Relaxed structures: Pmc21 AlGaN2(100) [wurtzite (11-20)] on Fm-3m KF(100)

1 cell of AlGaN2(100) on 2 of KF(100), with [010] along [001]; the film is strained by +3.7% and −2.9% in the plane and +0.2% along its normal. The learned potential PET-MAD placed the film on the substrate, for up to three pairs of terminations. DFT then relaxed up to 6 Å on each side of the interface, with the rest of the substrate held and the rest of the film rigid, and the same atoms of each slab alone.

The interface (12 Al, 14 F, 12 Ga, 14 K and 24 N atoms), relaxed in r2SCAN+rVV10:
76
Lattice="3.7311 3.7311 0 -3.7311 3.7311 0 0 0 50.4" pbc="T T F"
K 0 0 7.488
K 0 3.731 7.488
F -1.866 5.595 7.51
F 1.865 5.595 7.51
F 0.004 0.005 10.121
K -1.856 1.873 10.134
F 0.004 3.736 10.121
K -1.856 5.604 10.134
K 0 0 12.778
F -1.866 1.866 12.778
F 1.866 1.866 12.778
K 0 3.731 12.778
F 0 0 15.416
K -1.866 1.866 15.416
K 1.866 1.866 15.416
F 0 3.731 15.416
K 0 0 18.054
F -1.866 1.866 18.054
F 1.866 1.866 18.054
K 0 3.731 18.054
F -0.001 0.009 20.674
K 1.863 1.887 20.747
F -0.013 3.729 20.674
K 1.841 5.596 20.746
K -0.026 0.208 23.366
K -0.209 3.756 23.366
F 1.831 1.917 23.813
F 1.813 5.63 23.812
Al 1.991 2.495 25.719
N 0.669 3.744 25.664
Al 1.235 5.471 25.719
N -0.013 6.792 25.664
Ga 0.097 0.493 27.172
N -1.324 1.893 27.169
Ga -0.494 3.633 27.172
N -1.894 5.054 27.169
Al 1.978 2.373 28.763
N 0.633 3.751 28.77
Al 1.357 5.483 28.764
N -0.02 6.828 28.77
Ga 0.096 0.5 30.338
N -1.336 1.887 30.335
Ga -0.502 3.635 30.337
N -1.889 5.067 30.335
Al 1.977 2.376 31.909
N 0.634 3.753 31.91
Al 1.357 5.481 31.91
N -0.016 6.822 31.909
Ga 0.097 0.497 33.484
N -1.338 1.88 33.484
Ga -0.506 3.632 33.484
N -1.892 5.071 33.484
Al 1.977 2.376 35.058
N 0.634 3.753 35.058
Al 1.357 5.481 35.059
N -0.016 6.822 35.058
Ga 0.097 0.497 36.632
N -1.338 1.88 36.633
Ga -0.506 3.632 36.633
N -1.892 5.071 36.632
Al 1.977 2.376 38.202
N 0.63 3.747 38.204
Al 1.352 5.479 38.201
N -0.02 6.825 38.203
Ga 0.101 0.506 39.756
N -1.35 1.878 39.779
Ga -0.512 3.626 39.756
N -1.883 5.076 39.779
Al 1.998 2.383 41.381
N 0.634 3.737 41.359
Al 1.344 5.46 41.382
N -0.01 6.823 41.359
Ga 0.126 0.715 42.718
Ga -0.72 3.601 42.717
N -1.307 1.854 42.889
N -1.859 5.033 42.889

The strained slab of Pmc21 AlGaN2(100) [wurtzite (11-20)] alone (12 Al, 12 Ga and 24 N atoms), relaxed in r2SCAN+rVV10:
48
Lattice="3.7311 3.7311 0 -3.7311 3.7311 0 0 0 30.72" pbc="T T F"
N 0.652 3.735 6.713
N -0.005 6.809 6.713
Al 2.012 2.588 6.92
Al 1.142 5.449 6.92
Ga 0.105 0.512 8.239
Ga -0.514 3.625 8.238
N -1.34 1.891 8.29
N -1.893 5.07 8.29
Al 1.971 2.387 9.88
N 0.616 3.756 9.861
Al 1.343 5.489 9.881
N -0.026 6.845 9.861
Ga 0.087 0.51 11.436
N -1.346 1.897 11.442
Ga -0.513 3.644 11.435
N -1.899 5.077 11.442
Al 1.965 2.387 13.011
N 0.622 3.764 13.011
Al 1.345 5.492 13.012
N -0.028 6.833 13.011
Ga 0.085 0.508 14.585
N -1.35 1.891 14.586
Ga -0.518 3.644 14.586
N -1.904 5.082 14.585
Al 1.965 2.387 16.16
N 0.622 3.764 16.16
Al 1.345 5.492 16.16
N -0.028 6.833 16.159
Ga 0.085 0.508 17.734
N -1.35 1.891 17.735
Ga -0.518 3.644 17.734
N -1.904 5.082 17.734
Al 1.965 2.387 19.304
N 0.618 3.759 19.306
Al 1.34 5.491 19.303
N -0.032 6.837 19.305
Ga 0.089 0.518 20.858
N -1.362 1.889 20.88
Ga -0.524 3.637 20.858
N -1.895 5.087 20.88
Al 1.986 2.395 22.483
N 0.622 3.748 22.46
Al 1.332 5.471 22.483
N -0.022 6.835 22.461
Ga 0.114 0.727 23.82
Ga -0.732 3.612 23.819
N -1.319 1.865 23.991
N -1.871 5.044 23.991

The interface (12 Al, 14 F, 12 Ga, 14 K and 24 N atoms), relaxed in r2SCAN+rVV10:
76
Lattice="3.7311 3.7311 0 -3.7311 3.7311 0 0 0 50.4" pbc="T T F"
K 0 0 7.466
K 0 3.731 7.466
F -1.866 5.595 7.489
F 1.865 5.595 7.489
F 0.004 0.005 10.1
K -1.856 1.873 10.113
F 0.004 3.736 10.1
K -1.856 5.604 10.113
K 0 0 12.756
F -1.866 1.866 12.756
F 1.866 1.866 12.756
K 0 3.731 12.756
F 0 0 15.395
K -1.866 1.866 15.395
K 1.866 1.866 15.395
F 0 3.731 15.395
K 0 0 18.033
F -1.866 1.866 18.033
F 1.866 1.866 18.033
K 0 3.731 18.033
F 0.006 3.745 20.638
F 3.718 3.72 20.641
K -1.857 1.881 20.708
K 1.845 1.858 20.68
K 3.607 3.708 23.299
K 0.016 3.852 23.291
F 1.803 1.844 23.372
F -1.847 1.887 23.707
Ga -1.687 2.44 25.748
N 0.067 3.1 25.734
N -3.076 3.688 25.735
Ga 1.278 1.702 25.822
Al 3.3 3.558 27.221
Al 0.199 4.183 27.219
N 1.925 4.897 27.204
N -1.138 5.561 27.219
Ga 1.432 1.717 28.817
Ga -1.693 2.321 28.801
N 0.054 3.158 28.82
N -3.134 3.702 28.82
Al 3.294 3.568 30.385
Al 0.188 4.194 30.383
N 1.921 4.916 30.376
N -1.16 5.566 30.381
Ga 1.434 1.722 31.956
Ga -1.695 2.317 31.956
N 0.047 3.16 31.956
N -3.13 3.701 31.956
Al 3.296 3.57 33.531
Al 0.186 4.196 33.53
N 1.924 4.911 33.53
N -1.158 5.573 33.53
Ga 1.434 1.722 35.105
Ga -1.695 2.317 35.104
N 0.047 3.16 35.104
N -3.13 3.701 35.105
Al 3.296 3.57 36.679
Al 0.186 4.196 36.678
N 1.924 4.911 36.678
N -1.158 5.573 36.679
Ga 1.437 1.72 38.25
Ga -1.69 2.321 38.249
N 0.055 3.153 38.247
N -3.124 3.703 38.246
Al 3.295 3.569 39.801
Al 0.191 4.197 39.802
N 1.924 4.923 39.824
N -1.164 5.567 39.824
Ga 1.439 1.704 41.443
Ga -1.675 2.321 41.443
N 0.058 3.142 41.394
N -3.114 3.703 41.393
Al 3.098 3.527 42.752
Al 0.234 4.392 42.753
N 1.948 4.881 42.961
N -1.118 5.543 42.961

The strained slab of Pmc21 AlGaN2(100) [wurtzite (11-20)] alone (12 Al, 12 Ga and 24 N atoms), relaxed in r2SCAN+rVV10:
48
Lattice="3.7311 3.7311 0 -3.7311 3.7311 0 0 0 30.72" pbc="T T F"
N 0.067 3.118 6.726
N -3.1 3.683 6.726
Ga 1.221 1.696 6.886
Ga -1.677 2.528 6.886
Al 3.28 3.554 8.229
Al 0.195 4.201 8.229
N 1.919 4.908 8.254
N -1.159 5.561 8.254
N 0.047 3.167 9.841
N -3.149 3.702 9.841
Ga 1.42 1.719 9.85
Ga -1.701 2.329 9.851
Al 3.285 3.571 11.411
Al 0.177 4.197 11.41
N 1.911 4.916 11.413
N -1.169 5.57 11.414
Ga 1.424 1.725 12.986
Ga -1.704 2.321 12.986
N 0.037 3.164 12.986
N -3.14 3.704 12.986
Al 3.287 3.574 14.56
Al 0.176 4.2 14.56
N 1.914 4.915 14.56
N -1.167 5.577 14.56
Ga 1.424 1.725 16.134
Ga -1.704 2.321 16.134
N 0.037 3.164 16.134
N -3.14 3.704 16.135
Al 3.287 3.574 17.709
Al 0.176 4.2 17.708
N 1.914 4.915 17.708
N -1.167 5.577 17.708
Ga 1.427 1.724 19.28
Ga -1.7 2.324 19.278
N 0.046 3.156 19.277
N -3.133 3.707 19.276
Al 3.285 3.573 20.831
Al 0.181 4.201 20.832
N 1.914 4.927 20.854
N -1.173 5.571 20.854
N 0.048 3.146 22.424
N -3.124 3.707 22.423
Ga 1.429 1.707 22.473
Ga -1.685 2.325 22.472
Al 3.088 3.531 23.782
Al 0.225 4.396 23.783
N 1.939 4.885 23.991
N -1.127 5.547 23.991
